Relaxed surfaces of SrBaCd4Pb2O8 (I4/mmm)

Miller indices refer to the conventional cell with roughly a = 7.1 Å, c = 10.0 Å. A slab's termination, or an adsorbate's site, needn't be the most stable one. Unless it was free, the lattice is the bulk crystal's, which may come from another functional.

A (110) slab (3 Ba, 12 Cd, 24 O, 6 Pb and 3 Sr atoms), relaxed in r2SCAN with the first 24 atoms held:
48
Lattice="7.0927 0 0 -0.0021 7.0927 0 0 0 30.8482" pbc="T T F"
O 3.546 0 12.916
Cd 1.773 1.773 12.916
Pb 5.319 1.773 12.916
O -0.001 3.546 12.916
O 3.545 3.546 12.851
Pb 1.772 5.32 12.916
Cd 5.318 5.32 12.916
O 0 0 12.981
Sr 0 0 15.424
Cd 3.546 0 15.424
O 1.73 1.73 15.424
O 5.365 1.727 15.424
Cd -0.001 3.546 15.424
Ba 3.545 3.546 15.424
O 1.726 5.365 15.424
O 5.361 5.362 15.424
O 0 0 17.867
O 3.546 0 17.932
Cd 1.773 1.773 17.932
Pb 5.319 1.773 17.932
O -0.001 3.546 17.932
Pb 1.772 5.32 17.932
Cd 5.318 5.32 17.932
O 3.545 3.546 17.997
Pb 2.156 5.394 7.59
O 3.631 3.828 7.765
Cd 5.569 4.185 7.98
O 0.399 4.346 8.473
O 2.444 5.844 9.735
Ba 0.158 7.055 10.143
O 5.213 1.719 10.299
Sr 3.408 3.49 10.285
Cd 6.932 3.422 10.592
Cd 3.919 7.086 10.559
O 5.426 5.149 10.665
O 1.528 2.034 10.756
O 1.528 2.034 20.092
O 5.426 5.149 20.183
Cd 6.932 3.422 20.256
Cd 3.919 7.086 20.289
O 5.213 1.719 20.55
Sr 3.408 3.49 20.563
Ba 0.158 7.055 20.706
O 2.444 5.844 21.113
O 0.399 4.346 22.375
Cd 5.569 4.185 22.868
O 3.631 3.828 23.083
Pb 2.156 5.394 23.258

A (110) slab (3 Ba, 12 Cd, 24 O, 6 Pb and 3 Sr atoms), relaxed in r2SCAN with the first 16 atoms held:
48
Lattice="7.0927 0 0 -0.0021 7.0927 0 0 0 28.4048" pbc="T T F"
O 3.545 3.546 12.916
O 0 0 13.045
O 3.546 0 12.981
Cd 1.773 1.773 12.981
Pb 5.319 1.773 12.981
O -0.001 3.546 12.981
Pb 1.772 5.32 12.981
Cd 5.318 5.32 12.981
Sr 0 0 15.489
Cd 3.546 0 15.489
O 1.73 1.73 15.489
O 5.365 1.727 15.489
Cd -0.001 3.546 15.489
Ba 3.545 3.546 15.489
O 1.726 5.365 15.489
O 5.361 5.362 15.489
Pb 5.321 1.771 7.808
Pb 1.769 5.322 7.808
O 0 0 7.93
O 3.545 3.546 8.024
O 3.546 0 8.323
Cd 1.819 1.819 8.264
O -0.001 3.546 8.323
Cd 5.272 5.273 8.264
O 5.274 1.818 10.169
O 1.816 5.275 10.169
Ba 0 0 10.451
Cd 3.546 0 10.527
Cd -0.001 3.546 10.527
Sr 3.545 3.546 10.459
O 1.821 1.822 10.662
O 5.269 5.271 10.662
O 3.546 0 17.826
O -0.001 3.546 17.826
Cd 1.756 1.757 17.921
Cd 5.334 5.336 17.921
Pb 5.339 1.753 18.017
Pb 1.751 5.34 18.017
O 0 0 18.068
O 3.545 3.546 18.11
Cd 3.546 0 20.157
O 1.79 1.79 20.173
Cd -0.001 3.546 20.157
O 5.301 5.303 20.173
O 5.285 1.807 20.477
Sr 3.545 3.546 20.544
O 1.806 5.285 20.477
Ba 0 0 20.856

A (211) slab (4 Ba, 16 Cd, 32 O, 8 Pb and 4 Sr atoms), relaxed in r2SCAN with the first 20 atoms held:
64
Lattice="7.0927 0 0 3.5431 11.7623 0 0 0 27.9172" pbc="T T F"
O 3.545 6.389 12.397
O 1.819 0.494 12.475
O 5.277 0.497 12.474
O 7.092 6.416 12.455
Cd 1.773 4.813 13.212
Pb 5.319 4.813 13.212
Cd 3.544 10.694 13.212
Sr 7.091 10.694 13.212
O 5.361 9.129 13.949
O 8.819 9.131 13.948
O 3.546 3.209 13.968
O 7.093 3.236 14.026
Pb 1.774 1.605 14.724
Cd 5.32 1.605 14.724
Ba 3.545 7.486 14.724
Cd 7.092 7.486 14.724
O 7.091 11.736 15.422
O 0.001 0.001 15.48
O 5.365 5.841 15.5
O 8.823 5.843 15.498
O 3.288 3.788 8.121
Pb 5.209 2.747 8.328
Ba 6.954 8.446 8.444
O 8.849 10.03 8.559
Cd 1.955 2.486 8.895
Cd 3.236 8.75 9.095
O 0.479 1.145 9.41
O 8.58 6.844 9.471
O 4.814 7.521 9.504
O 4.143 1.506 9.883
Sr 3.567 5.421 9.924
O 5.704 4.11 10.058
Pb 5.351 11.244 10.244
Cd 8.91 11.441 10.171
Cd 7.371 5.332 10.28
O 6.844 9.286 11.096
O 3.61 10.15 11.074
O 1.949 3.836 11.187
Ba 6.898 2.253 11.582
Cd 5.159 7.993 11.721
Pb 8.663 8.033 11.683
Cd 3.415 2.133 11.871
Cd 5.374 10.248 16.036
Cd 3.548 4.192 16.202
Sr 7.09 4.262 16.207
Pb 8.775 10.104 16.248
O 5.276 2.568 16.712
O 6.978 8.553 16.715
O 1.825 2.773 17.166
Cd 7.229 1.126 17.516
Cd 8.51 6.845 17.591
O 3.123 8.121 17.575
Ba 3.625 1.006 18.025
O 5.033 11.127 18.045
Pb 5.009 6.919 18.107
O 3.726 4.847 18.379
O 7.436 5.219 18.523
O 8.381 10.671 18.752
Cd 5.447 3.769 18.871
Cd 6.742 9.499 19.052
O 6.83 2.309 19.309
Pb 1.664 3.687 19.323
Sr 3.453 9.829 19.324
O 5.253 8.366 19.845

A (103) slab (4 Ba, 16 Cd, 32 O, 8 Pb and 4 Sr atoms), relaxed in r2SCAN with the first 20 atoms held:
64
Lattice="7.0938 0 0 3.5469 11.7631 0 0 0 27.8767" pbc="T T F"
O 3.547 5.344 12.436
O 7.094 5.318 12.381
O 5.275 11.184 12.456
O 8.913 11.184 12.456
Cd 1.773 3.74 13.192
Cd 5.32 3.74 13.192
Sr 3.547 9.622 13.192
Pb 7.094 9.622 13.192
O 7.094 2.136 13.948
O 5.275 8.059 13.929
O 8.913 8.059 13.929
O 3.547 2.162 14.003
Cd 1.773 0.532 14.704
Cd 5.32 0.532 14.704
Pb 3.547 6.413 14.704
Ba 7.094 6.413 14.704
O 3.547 10.665 15.405
O 1.819 4.767 15.48
O 5.275 4.767 15.48
O 7.094 10.69 15.46
O 7.094 2.624 8.19
Cd 1.578 1.315 8.626
Cd 5.516 1.315 8.626
Ba 3.547 7.335 8.576
O 3.547 1.984 8.844
Pb 7.094 7.774 9.048
O 3.547 11.58 9.386
O 5.527 6.326 9.562
O 8.66 6.326 9.562
O 7.094 10.828 9.609
Pb 3.547 3.993 9.951
Sr 7.094 4.316 9.95
Cd 5.204 10.18 10.302
Cd 8.983 10.18 10.302
O 3.547 8.77 10.663
O 1.848 3.033 11.078
O 5.246 3.033 11.078
O 7.094 8.181 11.197
Ba 3.547 1.045 11.521
Pb 7.094 1.117 11.786
Cd 5.358 6.736 11.789
Cd 8.829 6.736 11.789
Cd 5.227 9.171 16.134
Cd 8.961 9.171 16.134
Sr 3.547 3.026 16.341
Pb 7.094 3.019 16.381
O 1.616 1.464 16.656
O 5.478 1.464 16.656
O 7.094 7.399 16.988
O 3.547 7.612 17.162
Cd 1.845 6.033 17.33
Cd 5.248 6.033 17.33
Pb 7.094 11.484 17.714
Ba 3.547 11.728 18.129
O 5.498 9.939 18.175
O 8.69 9.939 18.175
O 3.547 4.217 18.522
Sr 7.094 8.261 19.174
O 5.303 6.508 19.461
O 8.885 6.508 19.461
Pb 3.547 7.912 19.45
Cd 1.71 4.246 19.603
Cd 5.384 4.246 19.603
O 7.094 3.135 19.826
